Relaxed structures from a DFT study of CH3NC(CH3)NCH2 adsorbed on Al/Sc-terminated Al3Sc(111)

They can include metastable forms and reference structures, such as a clean host or a free molecule. Learned potentials proposed many of the starting structures, and made any amorphous part.

A slab (Al48C4H8N2Sc16), relaxed in rev-vdW-DF2 with the first 32 atoms held:
78
Lattice="11.5808 0 0 -5.7904 10.0292 0 0 0 25" pbc="T T F"
Sc 0 0 6
Al 2.895 0 6
Sc 5.79 0 6
Al 8.686 0 6
Al -1.448 2.507 6
Al 1.448 2.507 6
Al 4.343 2.507 6
Al 7.238 2.507 6
Sc -2.895 5.015 6
Al 0 5.015 6
Sc 2.895 5.015 6
Al 5.79 5.015 6
Al -4.343 7.522 6
Al -1.448 7.522 6
Al 1.448 7.522 6
Al 4.343 7.522 6
Al 1.448 0.836 8.364
Al 4.343 0.836 8.364
Al 7.238 0.836 8.364
Al 10.133 0.836 8.364
Sc 0 3.343 8.364
Al 2.895 3.343 8.364
Sc 5.79 3.343 8.364
Al 8.686 3.343 8.364
Al -1.448 5.85 8.364
Al 1.448 5.85 8.364
Al 4.343 5.85 8.364
Al 7.238 5.85 8.364
Sc -2.895 8.358 8.364
Al 0 8.358 8.364
Sc 2.895 8.358 8.364
Al 5.79 8.358 8.364
Al -0.024 1.691 10.725
Al 5.796 1.67 10.723
Sc 8.678 1.68 10.73
Al 7.24 4.171 10.732
Sc -0.013 6.696 10.718
Sc 5.78 6.693 10.74
Al -4.323 9.177 10.743
Al 4.299 9.183 10.726
Sc 2.866 1.682 10.802
Al 4.398 4.149 10.825
Al -1.398 4.164 10.766
Al 1.44 4.192 10.791
Al -2.906 6.725 10.765
Al 2.882 6.697 10.752
Al -1.484 9.185 10.762
Al 1.483 9.167 10.759
Sc -2.86 5.02 13.024
Sc 0.015 10.01 13.035
Sc 5.766 10.017 12.985
Sc 2.994 5.023 13.128
Al 4.279 7.654 13.103
Al 4.399 2.414 13.187
Al -1.439 2.502 13.217
Al 7.21 2.539 13.199
Al 0.02 5.023 13.225
Al 5.896 5.071 13.226
Al -2.892 9.967 13.224
Al 8.668 0.005 13.25
Al -4.317 7.522 13.278
Al -1.442 7.524 13.269
Al 1.468 7.543 13.265
Al 1.307 2.501 13.358
N 3.693 3.629 14.691
C 4.663 4.695 14.954
N 1.831 2.455 15.3
H 5.553 4.334 15.501
H 4.223 5.527 15.536
C 2.93 3.062 15.682
H 0.122 1.355 15.779
C 1.036 1.715 16.275
H 1.583 0.845 16.673
H 0.727 2.358 17.116
C 3.382 3.082 17.108
H 4.353 3.578 17.213
H 3.465 2.051 17.487
H 2.648 3.601 17.743

A slab (Al48C4H8N2Sc16), relaxed in rev-vdW-DF2 with the first 32 atoms held:
78
Lattice="11.5808 0 0 -5.7904 10.0292 0 0 0 25" pbc="T T F"
Sc 0 0 6
Al 2.895 0 6
Sc 5.79 0 6
Al 8.686 0 6
Al -1.448 2.507 6
Al 1.448 2.507 6
Al 4.343 2.507 6
Al 7.238 2.507 6
Sc -2.895 5.015 6
Al 0 5.015 6
Sc 2.895 5.015 6
Al 5.79 5.015 6
Al -4.343 7.522 6
Al -1.448 7.522 6
Al 1.448 7.522 6
Al 4.343 7.522 6
Al 1.448 0.836 8.364
Al 4.343 0.836 8.364
Al 7.238 0.836 8.364
Al 10.133 0.836 8.364
Sc 0 3.343 8.364
Al 2.895 3.343 8.364
Sc 5.79 3.343 8.364
Al 8.686 3.343 8.364
Al -1.448 5.85 8.364
Al 1.448 5.85 8.364
Al 4.343 5.85 8.364
Al 7.238 5.85 8.364
Sc -2.895 8.358 8.364
Al 0 8.358 8.364
Sc 2.895 8.358 8.364
Al 5.79 8.358 8.364
Al -0.005 1.707 10.75
Sc 8.684 1.665 10.74
Al 4.34 4.19 10.726
Al 7.231 4.19 10.735
Sc 0 6.673 10.715
Sc 5.792 6.679 10.734
Al -4.346 9.173 10.719
Al 1.446 9.182 10.742
Al 4.313 9.164 10.725
Sc 2.888 1.646 10.799
Al 5.79 1.742 10.826
Al -1.423 4.158 10.762
Al 1.419 4.157 10.765
Al -2.884 6.744 10.774
Al 2.887 6.738 10.767
Al -1.439 9.187 10.784
Sc -2.871 5.041 13.027
Sc 2.889 5.034 13.037
Sc 5.768 10.018 12.989
Sc 5.853 0.079 13.121
Al 2.977 9.902 13.091
Al 1.397 2.543 13.222
Al 4.286 2.6 13.185
Al 7.349 2.572 13.232
Al 5.802 4.964 13.209
Al -4.342 7.54 13.216
Al -1.421 7.532 13.226
Al -1.431 2.538 13.267
Al -0.001 5.012 13.27
Al 1.473 7.535 13.264
Al 4.351 7.503 13.267
Al -2.963 9.916 13.339
N 4.994 1.378 14.686
C 6.403 1.681 14.951
N 3.047 0.346 15.286
H 6.902 0.879 15.529
H 6.537 2.628 15.505
C 4.123 0.987 15.674
H -4.547 9.435 15.76
C 2.012 0.015 16.26
H 1.53 0.918 16.669
C 4.373 1.346 17.105
H -3.372 9.448 17.093
H 5.292 1.93 17.217
H 3.527 1.933 17.495
H 4.451 0.44 17.726

A slab (Al48C4H8N2Sc16), relaxed in rev-vdW-DF2 with the first 32 atoms held:
78
Lattice="11.5808 0 0 -5.7904 10.0292 0 0 0 25" pbc="T T F"
Sc 0 0 6
Al 2.895 0 6
Sc 5.79 0 6
Al 8.686 0 6
Al -1.448 2.507 6
Al 1.448 2.507 6
Al 4.343 2.507 6
Al 7.238 2.507 6
Sc -2.895 5.015 6
Al 0 5.015 6
Sc 2.895 5.015 6
Al 5.79 5.015 6
Al -4.343 7.522 6
Al -1.448 7.522 6
Al 1.448 7.522 6
Al 4.343 7.522 6
Al 1.448 0.836 8.364
Al 4.343 0.836 8.364
Al 7.238 0.836 8.364
Al 10.133 0.836 8.364
Sc 0 3.343 8.364
Al 2.895 3.343 8.364
Sc 5.79 3.343 8.364
Al 8.686 3.343 8.364
Al -1.448 5.85 8.364
Al 1.448 5.85 8.364
Al 4.343 5.85 8.364
Al 7.238 5.85 8.364
Sc -2.895 8.358 8.364
Al 0 8.358 8.364
Sc 2.895 8.358 8.364
Al 5.79 8.358 8.364
Al 0.001 1.691 10.729
Sc 2.865 1.673 10.713
Sc 0.001 6.695 10.689
Sc 5.787 6.703 10.704
Al 4.33 9.189 10.736
Al 5.749 1.653 10.772
Sc 8.67 1.689 10.771
Al -1.414 4.166 10.787
Al 1.414 4.173 10.768
Al 4.369 4.167 10.774
Al 7.218 4.207 10.755
Al -2.893 6.71 10.777
Al 2.897 6.742 10.768
Al -4.309 9.171 10.765
Al -1.465 9.192 10.804
Al 1.445 9.19 10.785
Sc 0.013 0.006 13.037
Sc 2.901 5.033 13.044
Al 7.029 2.595 13.083
Sc -2.859 4.993 13.096
Al 2.984 9.945 13.083
Al 1.404 2.534 13.249
Al 4.271 2.542 13.182
Al -1.391 2.551 13.241
Al 0.042 5.054 13.199
Al 5.783 5.055 13.217
Al -1.478 7.499 13.192
Al 1.492 7.512 13.186
Al -2.925 9.998 13.219
Al -4.322 7.536 13.253
Al 4.349 7.532 13.257
Sc 0 10.027 13.296
N 7.763 2.384 14.839
C 8.949 3.209 14.913
H 8.686 4.266 15.203
N 6.487 0.555 15.307
C 7.371 1.461 15.728
H 9.668 2.891 15.687
H -0.601 9 15.76
C 0.122 9.657 16.276
H 0.882 8.999 16.734
H 5.359 0.15 17.076
C 7.925 1.435 17.122
H 8.574 0.555 17.262
H 8.503 2.337 17.346
H 7.11 1.355 17.855

A slab (Al48C4H8N2Sc16), relaxed in rev-vdW-DF2 with the first 32 atoms held:
78
Lattice="11.5808 0 0 -5.7904 10.0292 0 0 0 25" pbc="T T F"
Sc 0 0 6
Al 2.895 0 6
Sc 5.79 0 6
Al 8.686 0 6
Al -1.448 2.507 6
Al 1.448 2.507 6
Al 4.343 2.507 6
Al 7.238 2.507 6
Sc -2.895 5.015 6
Al 0 5.015 6
Sc 2.895 5.015 6
Al 5.79 5.015 6
Al -4.343 7.522 6
Al -1.448 7.522 6
Al 1.448 7.522 6
Al 4.343 7.522 6
Al 1.448 0.836 8.364
Al 4.343 0.836 8.364
Al 7.238 0.836 8.364
Al 10.133 0.836 8.364
Sc 0 3.343 8.364
Al 2.895 3.343 8.364
Sc 5.79 3.343 8.364
Al 8.686 3.343 8.364
Al -1.448 5.85 8.364
Al 1.448 5.85 8.364
Al 4.343 5.85 8.364
Al 7.238 5.85 8.364
Sc -2.895 8.358 8.364
Al 0 8.358 8.364
Sc 2.895 8.358 8.364
Al 5.79 8.358 8.364
Al 7.197 4.147 10.739
Al -1.438 4.192 10.729
Al 1.43 4.201 10.723
Al -2.907 6.724 10.73
Sc -0.005 6.697 10.748
Sc 5.776 6.659 10.693
Al -1.442 9.185 10.717
Al -0.003 1.723 10.809
Sc 2.87 1.66 10.794
Al 5.784 1.7 10.755
Sc 8.698 1.676 10.784
Al 4.353 4.153 10.768
Al 2.898 6.737 10.764
Al -4.31 9.162 10.773
Al 1.494 9.182 10.756
Al 4.35 9.181 10.766
Sc 2.884 5.045 13.037
Sc 8.646 5.045 12.98
Sc 0.018 10.026 13.028
Sc 0.102 0.009 13.104
Al 7.222 7.446 13.129
Al 4.344 2.53 13.243
Al 7.16 2.569 13.225
Al 1.419 2.651 13.187
Al -0.042 5.005 13.198
Al -1.472 7.547 13.242
Al -2.828 9.933 13.215
Al 2.901 9.938 13.198
Al 5.755 4.999 13.257
Al 1.465 7.539 13.26
Al 4.344 7.528 13.255
Al 9.979 2.583 13.361
N 0.753 1.399 14.688
C 1.8 0.407 14.947
N -1.204 2.399 15.316
H 2.696 0.864 15.411
H -4.333 9.614 15.597
C -0.055 1.885 15.685
H 8.567 3.305 15.837
C 9.524 3.045 16.311
H -1.602 3.974 16.696
C 0.403 1.872 17.11
H 1.446 1.548 17.186
H 9.317 2.374 17.159
H 0.306 2.879 17.544
H -0.22 1.196 17.718

A slab (Al48C4H8N2Sc16), relaxed in rev-vdW-DF2 with the first 32 atoms held:
78
Lattice="11.5808 0 0 -5.7904 10.0292 0 0 0 25" pbc="T T F"
Sc 0 0 6
Al 2.895 0 6
Sc 5.79 0 6
Al 8.686 0 6
Al -1.448 2.507 6
Al 1.448 2.507 6
Al 4.343 2.507 6
Al 7.238 2.507 6
Sc -2.895 5.015 6
Al 0 5.015 6
Sc 2.895 5.015 6
Al 5.79 5.015 6
Al -4.343 7.522 6
Al -1.448 7.522 6
Al 1.448 7.522 6
Al 4.343 7.522 6
Al 1.448 0.836 8.364
Al 4.343 0.836 8.364
Al 7.238 0.836 8.364
Al 10.133 0.836 8.364
Sc 0 3.343 8.364
Al 2.895 3.343 8.364
Sc 5.79 3.343 8.364
Al 8.686 3.343 8.364
Al -1.448 5.85 8.364
Al 1.448 5.85 8.364
Al 4.343 5.85 8.364
Al 7.238 5.85 8.364
Sc -2.895 8.358 8.364
Al 0 8.358 8.364
Sc 2.895 8.358 8.364
Al 5.79 8.358 8.364
Sc 2.902 1.645 10.692
Al 0.004 1.707 10.73
Sc 8.684 1.682 10.749
Al -1.463 4.172 10.716
Al -4.31 9.163 10.737
Al 1.455 9.216 10.72
Al 4.324 9.205 10.733
Al 5.781 1.723 10.764
Al 1.408 4.145 10.774
Al 4.328 4.166 10.763
Al 7.18 4.164 10.761
Al -2.896 6.715 10.757
Sc 0.019 6.675 10.796
Al 2.889 6.736 10.804
Sc 5.771 6.691 10.786
Al -1.467 9.168 10.771
Sc 0.037 0.025 12.981
Sc 5.799 0.027 13.037
Sc 8.663 5.011 13.031
Al 1.463 2.416 13.14
Sc 2.791 5.022 13.102
Al -1.418 2.536 13.25
Al -0.076 4.924 13.21
Al 5.775 4.923 13.2
Al -1.456 7.539 13.245
Al -4.27 7.587 13.226
Al 1.48 7.659 13.18
Al -2.872 10.01 13.249
Al 2.931 10.016 13.209
Al 4.341 2.517 13.251
Al 7.222 2.515 13.269
Al 4.498 7.593 13.383
N 2.13 6.407 14.691
C 1.085 5.414 14.945
N 4.093 7.392 15.332
H 0.189 5.865 15.416
H 1.431 4.587 15.589
C 2.941 6.877 15.693
H 5.907 8.285 15.86
C 4.957 8.006 16.339
H 4.505 8.919 16.762
C 2.487 6.837 17.119
H 1.429 6.56 17.187
H 5.178 7.304 17.158
H 2.634 7.82 17.59
H 3.077 6.108 17.697
